Relaxed point defects in GeS2 (I-4)

Each is one defect in a periodic cell, named by the atoms that it adds and removes. Nearby atoms may have rearranged, and its site needn't be the most stable one. Unless it was free, the lattice is the bulk crystal's, which may come from another functional.

P in place of one S atom (Ge20PS39, charge -1), loosely relaxed in r2SCAN+rVV10:
60
Lattice="-8.327 -8.327 0 8.327 -8.327 0 0 0 14.313" pbc="T T T"
S -1.149 -5.975 0.127
S 1.006 -2.363 0.084
S 1.516 -11.572 0.746
Ge -0.203 -10.02 1.006
Ge 0.579 -14.888 1.108
Ge 0.745 -6.658 1.104
Ge -0.694 -1.49 1.216
P 1.616 -13.093 2.198
S 1.587 -5.008 2.359
S -1.59 -11.196 2.473
S 0.349 -8.377 2.452
S -1.668 -3.06 2.461
S -0.048 -16.486 2.553
Ge -0.087 -12.305 3.59
Ge -0.045 -4.122 3.551
S -4.165 -12.474 4.539
S 4.069 -12.532 4.571
S -0.948 -14.03 4.72
S -1.034 -5.788 4.653
S 0.927 -2.54 4.792
S 0.89 -10.798 4.942
Ge -2.573 -13.145 5.943
Ge -2.608 -4.854 5.922
Ge 2.55 -3.53 5.945
Ge 2.51 -11.844 6.013
S -3.144 -6.645 7.144
S 5.209 -6.619 7.147
S 1.729 -5.258 7.08
S -1.754 -3.175 7.109
S 1.716 -13.563 7.192
S -1.771 -11.463 7.158
S -5.245 -10.099 7.218
S 3.128 -10.112 7.264
Ge 3.493 -5.832 8.329
Ge 4.829 -10.967 8.4
Ge -3.55 -10.937 8.393
Ge -4.815 -5.829 8.373
S 2.515 -7.453 9.481
S -2.548 -9.382 9.628
S 5.748 -9.375 9.624
S -5.769 -7.449 9.552
S -4.121 -4.261 9.787
S 4.103 -4.233 9.756
Ge -4.166 -8.387 10.785
Ge 4.063 -8.431 10.767
S 0.072 -8.091 11.611
S 8.275 -8.356 11.688
S 5.077 -6.743 11.806
S -5.187 -9.989 11.937
S 3.082 -9.956 12.017
S -3.266 -6.776 11.999
Ge -6.774 -8.953 13.107
Ge -1.529 -7.708 13.057
Ge 6.665 -7.647 13.058
Ge 1.447 -8.924 13.252
S -2.09 -9.592 14.103
S 2.438 -7.015 14.056
S -1.137 -14.149 14.205
S -5.969 -7.211 14.21
S 5.851 -9.315 14.285

P in place of one S atom (Ge20PS39, charge +1), relaxed in r2SCAN+rVV10:
60
Lattice="-8.327 -8.327 0 8.327 -8.327 0 0 0 14.313" pbc="T T T"
S 1.066 -10.77 0.046
S -1.043 -5.928 0.03
S 1.084 -2.509 0.003
S -1.526 -14.197 0.42
Ge 0.431 -14.944 1.184
Ge -0.625 -9.937 1.229
Ge 0.666 -6.739 1.206
Ge -0.618 -1.629 1.192
S 1.6 -13.464 2.342
S 1.623 -5.113 2.38
S -1.609 -3.202 2.384
S -1.594 -11.506 2.467
S -8.14 -8.373 2.519
S 0.029 -8.332 2.617
Ge 0.032 -12.493 3.618
Ge 0.003 -4.185 3.586
S 4.164 -4.216 4.529
S -4.153 -4.187 4.579
S -0.935 -14.153 4.729
S -0.972 -5.814 4.732
S 1.011 -10.879 4.776
S 0.962 -2.56 4.755
Ge -2.556 -13.201 5.925
Ge 2.581 -3.534 5.937
Ge 2.6 -11.845 5.998
Ge -2.552 -4.853 5.973
S -1.696 -11.503 7.077
S 5.199 -6.648 7.147
S 1.73 -5.214 7.12
S 1.744 -13.531 7.17
S -5.16 -10.084 7.153
S 3.178 -10.08 7.232
S -3.124 -6.635 7.188
S -1.695 -3.171 7.152
Ge -3.461 -10.932 8.305
Ge 3.513 -5.799 8.32
Ge 4.874 -10.929 8.397
Ge -4.798 -5.781 8.374
S -2.478 -9.345 9.53
S 2.551 -7.396 9.54
S 5.84 -9.317 9.613
S -5.754 -7.416 9.561
S -4.115 -12.53 9.71
S -4.114 -4.208 9.793
Ge -4.105 -8.391 10.682
Ge 4.166 -8.36 10.716
S 0.016 -8.353 11.705
S -5.144 -10.068 11.776
S 3.234 -9.957 11.94
S 5.09 -6.679 11.874
S -3.242 -6.801 11.963
S 0.205 -16.006 12.142
Ge 1.612 -8.994 13.119
Ge -1.573 -7.714 13.119
Ge -6.443 -9.114 13.244
Ge 6.507 -7.54 13.314
P -6.612 -6.85 13.496
S 5.977 -9.507 14.152
S -2.402 -9.41 14.294
S 2.438 -7.287 14.28

P in place of one S atom (Ge20PS39, atomic moments summing to 0.6 μB), loosely relaxed in r2SCAN+rVV10:
60
Lattice="-8.327 -8.327 0 8.327 -8.327 0 0 0 14.313" pbc="T T T"
S 1.019 -10.786 0.049
S -2.429 -9.392 0.042
S -1.063 -5.914 0.093
S -1.633 -14.225 0.472
Ge 0.41 -14.93 1.008
Ge -0.542 -1.648 1.065
Ge 0.656 -6.745 1.24
Ge -0.642 -9.945 1.265
S 1.571 -13.464 2.231
S -8.005 -8.383 2.364
S 1.658 -5.159 2.423
S -1.556 -3.149 2.382
S -1.606 -11.506 2.51
S 0.014 -8.34 2.651
Ge 0.048 -12.544 3.576
Ge 0.041 -4.141 3.56
S 4.215 -4.221 4.531
S -4.119 -4.195 4.569
S -0.91 -14.188 4.727
S 1.031 -10.932 4.747
S 1.033 -2.523 4.72
S -0.908 -5.756 4.763
Ge -2.51 -13.205 5.932
Ge 2.625 -3.512 5.918
Ge 2.617 -11.882 5.982
Ge -2.518 -4.828 5.978
S -1.667 -11.506 7.096
S -5.119 -10.071 7.14
S 1.768 -5.194 7.093
S 1.79 -13.576 7.159
S 3.155 -10.103 7.221
S -3.057 -6.609 7.209
S 5.227 -6.645 7.159
S -1.698 -3.12 7.151
Ge -3.436 -10.915 8.325
Ge 3.535 -5.782 8.321
Ge 4.861 -10.915 8.4
Ge -4.765 -5.815 8.396
S -2.478 -9.29 9.502
S 2.521 -7.386 9.487
S 5.781 -9.293 9.635
S -5.736 -7.423 9.582
S -4.115 -12.515 9.719
S -4.094 -4.208 9.79
Ge 4.085 -8.361 10.732
Ge -4.124 -8.447 10.753
S -0.055 -8.341 11.744
S -5.179 -10.042 11.827
S 3.104 -9.998 11.869
S -0.003 -15.886 12.028
S -3.278 -6.801 12.002
S 4.881 -6.697 11.968
Ge 1.557 -9.01 13.121
Ge -1.621 -7.684 13.174
Ge 6.449 -7.529 13.295
P -6.783 -6.958 13.274
Ge -5.814 -9.165 13.847
S 0.972 -2.526 14.051
S 5.922 -9.478 14.204
S 2.4 -7.315 14.287
